Relaxed structures: P63/mmc Mg(10-11) on Pm-3m RuAl(110)

6 cells of Mg(10-11) on 9 of RuAl(110), with [4-51-3] along [1-13]; the film is strained by +1.3% and +0.2% in the plane and −0.5% along its normal. The learned potential PET-MAD placed the film on the substrate, for up to three pairs of terminations. DFT then relaxed up to 6 Å on each side of the interface, with the rest of the substrate held and the rest of the film rigid, and the same atoms of each slab alone.

The interface (Al54Mg60Ru54), relaxed in r2SCAN+rVV10:
168
Lattice="8.9359 4.2124 0 -8.9359 8.4249 0 0 0 35.84" pbc="T T F"
Ru 0.003 2.103 6.589
Ru 2.982 2.103 6.589
Al -4.465 4.21 6.622
Al -1.486 4.21 6.622
Al 1.492 4.21 6.622
Al 4.471 4.21 6.622
Al 7.45 4.21 6.622
Ru -5.954 6.316 6.589
Ru -2.975 6.316 6.589
Ru 0.003 6.316 6.589
Ru 2.982 6.316 6.589
Ru 5.961 6.316 6.589
Al -7.444 8.422 6.622
Al -4.465 8.422 6.622
Al -1.486 8.422 6.622
Al 1.493 8.422 6.622
Ru -2.975 10.528 6.589
Ru 0.003 10.528 6.589
Al -1.487 2.102 8.661
Al 1.491 2.102 8.661
Ru -2.977 4.208 8.694
Ru 0.002 4.208 8.694
Ru 2.981 4.208 8.694
Ru 5.959 4.208 8.694
Al -4.466 6.315 8.661
Al -1.487 6.315 8.661
Al 1.491 6.315 8.661
Al 4.47 6.315 8.661
Ru -5.955 8.421 8.694
Ru -2.977 8.421 8.694
Ru 0.002 8.421 8.694
Ru 2.98 8.421 8.694
Al -4.466 10.527 8.661
Al -1.487 10.527 8.661
Al 1.491 10.527 8.661
Ru 0.002 12.633 8.694
Ru 0.001 2.105 10.764
Ru 2.98 2.105 10.764
Al -4.467 4.211 10.78
Al -1.488 4.211 10.78
Al 1.491 4.211 10.78
Al 4.469 4.211 10.78
Al 7.448 4.211 10.78
Ru -5.956 6.317 10.764
Ru -2.977 6.317 10.764
Ru 0.002 6.317 10.764
Ru 2.98 6.317 10.764
Ru 5.959 6.317 10.764
Al -7.445 8.423 10.78
Al -4.467 8.423 10.78
Al -1.488 8.423 10.78
Al 1.491 8.423 10.78
Ru -2.977 10.53 10.764
Ru 0.001 10.53 10.764
Al -1.492 2.105 12.854
Al 1.492 2.105 12.851
Ru -2.982 4.212 12.895
Ru -0.01 4.214 12.88
Ru 2.982 4.211 12.866
Ru 5.966 4.21 12.877
Al -4.458 6.316 12.883
Al -1.493 6.319 12.876
Al 1.484 6.32 12.868
Al 4.47 6.317 12.857
Ru -8.93 8.424 12.884
Ru -5.954 8.417 12.896
Ru -2.978 8.42 12.899
Ru -0.001 8.424 12.9
Ru 2.981 8.426 12.899
Al -4.457 10.527 12.86
Al -1.488 10.528 12.866
Al 1.483 10.527 12.876
Ru -0.002 2.11 14.924
Ru 2.984 2.086 14.925
Al 1.502 4.218 14.947
Ru 2.988 6.331 14.94
Ru 5.958 6.324 14.936
Al -4.459 4.22 15.047
Al -1.5 4.221 15.028
Al 4.471 4.205 14.957
Al 7.463 4.212 14.999
Ru -5.963 6.316 14.96
Ru -2.966 6.315 14.985
Ru -0.005 6.325 14.965
Al -7.464 8.416 15.023
Al -4.476 8.41 15.047
Al -1.496 8.418 15.043
Al 1.495 8.427 15.042
Ru -2.973 10.517 14.956
Ru -0.02 10.53 14.965
Al -1.482 2.14 16.942
Al 1.499 2.122 16.912
Al -4.474 6.33 16.969
Al 1.513 6.346 16.967
Al 4.474 6.296 16.962
Al -4.477 10.479 16.96
Al -1.531 10.535 17.041
Al 1.454 10.52 16.954
Ru 0.086 4.217 17.084
Ru 2.99 4.2 17.061
Ru 5.942 4.215 17.071
Al -1.44 6.301 17.066
Ru -2.966 4.218 17.247
Ru 8.904 4.236 17.228
Ru -6.035 8.408 17.22
Ru -2.985 8.387 17.204
Ru -0.016 8.449 17.178
Ru 3.006 8.433 17.237
Mg 4.468 3.744 19.246
Mg -1.177 3.812 19.307
Mg 1.656 4.592 19.341
Mg -6.022 6.21 19.346
Mg 7.136 4.903 19.354
Mg 1.404 7.854 19.37
Mg -4.519 8.857 19.387
Mg 1.389 1.126 19.457
Mg -3.083 6.01 19.498
Mg 4.474 7.492 19.48
Mg -1.523 8.525 19.454
Mg 0.029 11.043 19.476
Mg -0.731 6.303 21.631
Mg 3.5 2.226 21.777
Mg 5.137 5.032 21.836
Mg -6.736 7.775 21.848
Mg -2.259 10.727 21.82
Mg -2.414 3.578 21.906
Mg 0.575 9.233 21.869
Mg 2.365 6.427 22.024
Mg -0.604 0.811 22.127
Mg 0.738 3.602 22.111
Mg -5.16 5.062 22.103
Mg -3.557 7.817 22.104
Mg 1.692 1.366 24.194
Mg 3.181 4.175 24.194
Mg -2.776 5.579 24.194
Mg 4.67 6.983 24.194
Mg -1.287 8.387 24.194
Mg 0.202 11.195 24.194
Mg -1.099 2.87 24.594
Mg 6.347 4.274 24.594
Mg 0.39 5.678 24.594
Mg -5.567 7.082 24.594
Mg 1.879 8.486 24.594
Mg -4.078 9.891 24.594
Mg -0.209 0.579 26.583
Mg 1.28 3.387 26.583
Mg -4.677 4.792 26.583
Mg 2.77 6.196 26.583
Mg -3.188 7.6 26.583
Mg -1.698 10.408 26.583
Mg 4.452 3.496 27.014
Mg -1.505 4.901 27.014
Mg 5.941 6.305 27.014
Mg -0.016 7.709 27.014
Mg -5.973 9.113 27.014
Mg 1.473 10.517 27.014
Mg -0.608 2.598 29.026
Mg 6.838 4.002 29.026
Mg 0.881 5.406 29.026
Mg -5.076 6.81 29.026
Mg 2.37 8.214 29.026
Mg -3.587 9.618 29.026
Mg 2.536 2.733 29.384
Mg -3.421 4.137 29.384
Mg 4.026 5.541 29.384
Mg -1.932 6.945 29.384
Mg -7.889 8.349 29.384
Mg -0.442 9.754 29.384

The strained slab of P63/mmc Mg(10-11) alone (Mg60), relaxed in r2SCAN+rVV10:
60
Lattice="8.9359 4.2124 0 -8.9359 8.4249 0 0 0 23.04" pbc="T T F"
Mg 5.507 2.947 6.53
Mg -0.45 4.351 6.53
Mg 6.996 5.755 6.53
Mg 1.039 7.159 6.53
Mg -4.918 8.564 6.53
Mg 2.528 9.968 6.53
Mg 1.193 1.67 6.864
Mg 2.682 4.479 6.864
Mg -3.275 5.883 6.864
Mg 4.171 7.287 6.864
Mg -1.786 8.691 6.864
Mg -0.296 11.499 6.864
Mg 3.575 2.181 8.869
Mg -2.382 3.585 8.869
Mg 5.065 4.989 8.869
Mg -0.893 6.394 8.869
Mg -6.85 7.798 8.869
Mg 0.597 9.202 8.869
Mg -0.702 0.872 9.308
Mg 0.787 3.681 9.308
Mg -5.17 5.085 9.308
Mg 2.277 6.489 9.308
Mg -3.68 7.893 9.308
Mg -2.191 10.701 9.308
Mg 1.681 1.378 11.319
Mg 3.17 4.187 11.319
Mg -2.787 5.591 11.319
Mg 4.66 6.995 11.319
Mg -1.298 8.399 11.319
Mg 0.192 11.207 11.319
Mg -1.11 2.882 11.719
Mg 6.337 4.286 11.719
Mg 0.379 5.69 11.719
Mg -5.578 7.094 11.719
Mg 1.869 8.498 11.719
Mg -4.089 9.903 11.719
Mg -0.22 0.591 13.708
Mg 1.27 3.399 13.708
Mg -4.687 4.803 13.708
Mg 2.759 6.208 13.708
Mg -3.198 7.612 13.708
Mg -1.709 10.42 13.708
Mg 4.441 3.508 14.139
Mg -1.516 4.912 14.139
Mg 5.931 6.317 14.139
Mg -0.027 7.721 14.139
Mg -5.984 9.125 14.139
Mg 1.463 10.529 14.139
Mg -0.619 2.61 16.151
Mg 6.828 4.014 16.151
Mg 0.87 5.418 16.151
Mg -5.087 6.822 16.151
Mg 2.36 8.226 16.151
Mg -3.598 9.63 16.151
Mg 2.526 2.745 16.508
Mg -3.432 4.149 16.508
Mg 4.015 5.553 16.508
Mg -1.942 6.957 16.508
Mg -7.899 8.361 16.508
Mg -0.453 9.765 16.508
